Relaxed surfaces of Ag2SO4 (Fddd)

Miller indices refer to the conventional cell with roughly a = 5.8 Å, b = 10.2 Å, c = 12.7 Å. A slab's termination, or an adsorbate's site, needn't be the most stable one. Unless it was free, the lattice is the bulk crystal's, which may come from another functional.

A (010) slab (8 Ag, 16 O and 4 S atoms), relaxed in r2SCAN:
28
Lattice="5.574 0 0 2.787 6.2693 0 0 0 24.3641" pbc="T T F"
O 2.698 0.626 7.189
O 4.27 2.508 7.189
Ag 4.877 4.702 7.566
S 3.484 1.567 8.01
Ag 2.09 4.702 8.797
O 4.381 0.747 8.907
O 2.586 2.387 8.907
O 5.733 3.857 9.969
O 4.022 5.547 9.969
Ag 0.697 1.567 10.193
S 4.877 4.702 10.85
Ag 3.484 1.567 11.288
O 4.04 3.831 11.712
O 5.714 5.573 11.712
O 5.434 0.697 12.652
O 1.534 2.438 12.652
Ag 2.09 4.702 13.076
S 0.697 1.567 13.514
Ag 4.877 4.702 14.171
O 1.552 0.722 14.395
O 5.415 2.413 14.395
O 2.988 3.882 15.457
O 6.767 5.522 15.457
Ag 3.484 1.567 15.567
S 2.09 4.702 16.354
Ag 0.697 1.567 16.798
O 6.878 3.761 17.175
O 2.876 5.643 17.175
